Relaxed crystal structures

NaPbOBr (P4/nmm), relaxed in r2SCAN+rVV10:
{"group": "P4/nmm", "origin": 2, "cell": {"a": 4.014, "c": 11.75}, "sites": [["Pb", "2c", 0.25, 0.25, 0.0997], ["O", "2a", 0.75, 0.25, 0], ["Na", "2c", 0.25, 0.25, 0.3863], ["Br", "2c", 0.25, 0.25, 0.6363]]}

TlPbOF (Pmc21), relaxed in r2SCAN+rVV10:
{"group": "Pmc2_1", "cell": {"a": 4.808, "b": 6.045, "c": 5.518}, "sites": [["Pb", "2a", 0, 0.2157, -0.011], ["O", "2a", 0, -0.1287, 0.1029], ["Tl", "2b", 0.5, -0.2776, -0.0156], ["F", "2b", 0.5, 0.1423, -0.0617]]}

TlPbOF (Pmn21), relaxed in r2SCAN+rVV10:
{"group": "Pmn2_1", "cell": {"a": 3.855, "b": 11.348, "c": 3.877}, "sites": [["Tl", "2a", 0, 0.1338, 0], ["Pb", "2a", 0, 0.6085, 0.001], ["O", "2a", 0, 0.5006, 0.5009], ["F", "2a", 0, 0.9251, 0.9542]]}

Pb3LaO4Cl (I4mm), relaxed in r2SCAN+rVV10:
{"group": "I4mm", "cell": {"a": 4.015, "c": 22.239}, "sites": [["La", "2a", 0, 0, 0.0707], ["Cl", "2a", 0, 0, 0.5038], ["Pb", "2a", 0, 0, 0.6789], ["Pb", "2a", 0, 0, 0.2942], ["Pb", "2a", 0, 0, 0.8993], ["O", "4b", 0, 0.5, 0.1254], ["O", "4b", 0, 0.5, 0.8456]]}

Pb2HgO2Cl2 (C2/m), relaxed in rev-vdW-DF2:
{"group": "C2/m", "cell": {"a": 11.806, "b": 3.942, "c": 7.867, "beta": 122.75}, "sites": [["Hg", "2a", 0, 0, 0], ["O", "4i", 0.1927, 0, 0.066], ["Pb", "4i", 0.8194, 0, 0.2488], ["Cl", "4i", 0.5679, 0, 0.3419]]}

Pb2CdO2Cl2 (C2/m), relaxed in rev-vdW-DF2:
{"group": "C2/m", "cell": {"a": 12.304, "b": 3.866, "c": 7.606, "beta": 122.21}, "sites": [["Cd", "2a", 0, 0, 0], ["O", "4i", 0.1929, 0, 0.0696], ["Pb", "4i", 0.8129, 0, 0.2426], ["Cl", "4i", 0.5626, 0, 0.3016]]}

Pb2HgO2Br2 (C2/m), relaxed in rev-vdW-DF2:
{"group": "C2/m", "cell": {"a": 11.946, "b": 4.001, "c": 8.21, "beta": 123.09}, "sites": [["Hg", "2a", 0, 0, 0], ["O", "4i", 0.1914, 0, 0.0617], ["Pb", "4i", 0.817, 0, 0.2364], ["Br", "4i", 0.5721, 0, 0.3449]]}

Pb3O2F2 (Immm), relaxed in r2SCAN+rVV10:
{"group": "Immm", "cell": {"a": 3.611, "b": 4.422, "c": 16.336}, "sites": [["Pb", "2a", 0, 0, 0], ["Pb", "4i", 0, 0, 0.3318], ["O", "4j", 0, 0.5, 0.0897], ["F", "4j", 0.5, 0, 0.1132]]}

Pb2CdO2I2 (C2/m), relaxed in rev-vdW-DF2:
{"group": "C2/m", "cell": {"a": 12.558, "b": 4.052, "c": 8.378, "beta": 122.23}, "sites": [["Cd", "2a", 0, 0, 0], ["O", "4i", 0.1908, 0, 0.0615], ["Pb", "4i", 0.8063, 0, 0.2142], ["I", "4i", 0.5711, 0, 0.3226]]}

Pb2HgO2F2 (C2/m), relaxed in rev-vdW-DF2:
{"group": "C2/m", "cell": {"a": 12.033, "b": 3.644, "c": 7.401, "beta": 122.06}, "sites": [["Hg", "2a", 0, 0, 0], ["O", "4i", 0.1853, 0, 0.0654], ["Pb", "4i", 0.8368, 0, 0.2669], ["F", "4i", 0.4893, 0, 0.2928]]}

Pb2ZnO2I2 (C2/m), relaxed in r2SCAN+rVV10:
{"group": "C2/m", "cell": {"a": 11.802, "b": 4.025, "c": 8.26, "beta": 121.63}, "sites": [["Pb", "4i", 0.196, 0, 0.786], ["Zn", "2a", 0, 0, 0], ["O", "4i", 0.1768, 0, 0.055], ["I", "4i", 0.4316, 0, 0.68]]}
